Relaxed crystal structures

Cs2NiAs2 (Ibam), relaxed in r2SCAN:
{"group": "Ibam", "cell": {"a": 7.561, "b": 14.314, "c": 6.407}, "sites": [["Cs", "8j", 0.1599, 0.3497, 0], ["Ni", "4a", 0, 0, 0.25], ["As", "8j", 0.1464, 0.0834, 0]]}
